Relaxed structures: P63/mmc TaS2(0001) on P4/mmm TiAl(101)

3 cells of TaS2(0001) on 2 of TiAl(101), with [01-10] along [010]; the film is strained by −0.9% and −2.5% in the plane and +1.5% along its normal. The learned potential PET-MAD placed the film on the substrate, for up to three pairs of terminations. DFT then relaxed up to 6 Å on each side of the interface, with the rest of the substrate held and the rest of the film rigid, and the same atoms of each slab alone.

The interface (10 Al, 12 S, 6 Ta and 10 Ti atoms), relaxed in r2SCAN+rVV10:
38
Lattice="-5.6124 0 0 -2.8062 -4.9365 0 0 0 34.56" pbc="T T F"
Al -7.017 -3.885 6.955
Al -4.211 -3.885 6.955
Ti -5.614 -1.431 7.077
Ti -2.808 -1.431 7.077
Al -4.208 -2.311 9.333
Al -1.402 -2.311 9.333
Ti -5.614 -4.78 9.357
Ti -2.807 -4.78 9.357
Ti -5.612 -3.19 11.646
Ti -2.806 -3.19 11.646
Al -4.209 -0.722 11.646
Al -1.403 -0.722 11.646
Al -7.04 -4.103 13.938
Ti -2.811 -1.627 13.917
Al -4.209 -4.093 13.976
Ti -5.629 -1.62 13.991
Al -7.043 -2.536 16.1
Al -4.221 -2.489 16.106
Ti -2.9 -0.033 16.221
Ti -2.846 -4.934 16.526
S -3.94 -3.268 18.328
S -1.138 -1.603 18.303
S -6.721 -4.898 18.378
Ta -3.005 -4.906 19.945
Ta -5.813 -3.254 19.975
Ta -3.003 -1.619 19.971
S -6.748 -4.904 21.519
S -3.929 -3.268 21.515
S -1.125 -1.603 21.515
S -4.859 -4.91 24.483
S -2.052 -3.264 24.483
S -4.859 -1.619 24.483
Ta -2.983 -4.912 26.046
Ta -5.79 -3.266 26.046
Ta -2.983 -1.621 26.046
S -4.86 -4.91 27.623
S -2.054 -3.264 27.623
S -4.86 -1.619 27.623

The strained slab of P63/mmc TaS2(0001) alone (12 S and 6 Ta atoms), relaxed in r2SCAN+rVV10:
18
Lattice="-5.6124 0 0 -2.8062 -4.9365 0 0 0 22.4" pbc="T T F"
S -3.936 -3.304 6.568
S -1.13 -1.659 6.568
S -3.937 -0.013 6.568
Ta -5.815 -3.305 8.145
Ta -3.007 -1.657 8.145
Ta -0.204 -0.011 8.145
S -3.936 -3.303 9.709
S -1.13 -1.659 9.709
S -3.937 -0.013 9.709
S -2.063 -3.306 12.691
S -4.869 -1.66 12.691
S -2.063 -0.015 12.691
Ta -5.8 -3.308 14.255
Ta -2.994 -1.663 14.255
Ta -0.188 -0.017 14.255
S -2.065 -3.306 15.832
S -4.871 -1.66 15.832
S -2.065 -0.015 15.832
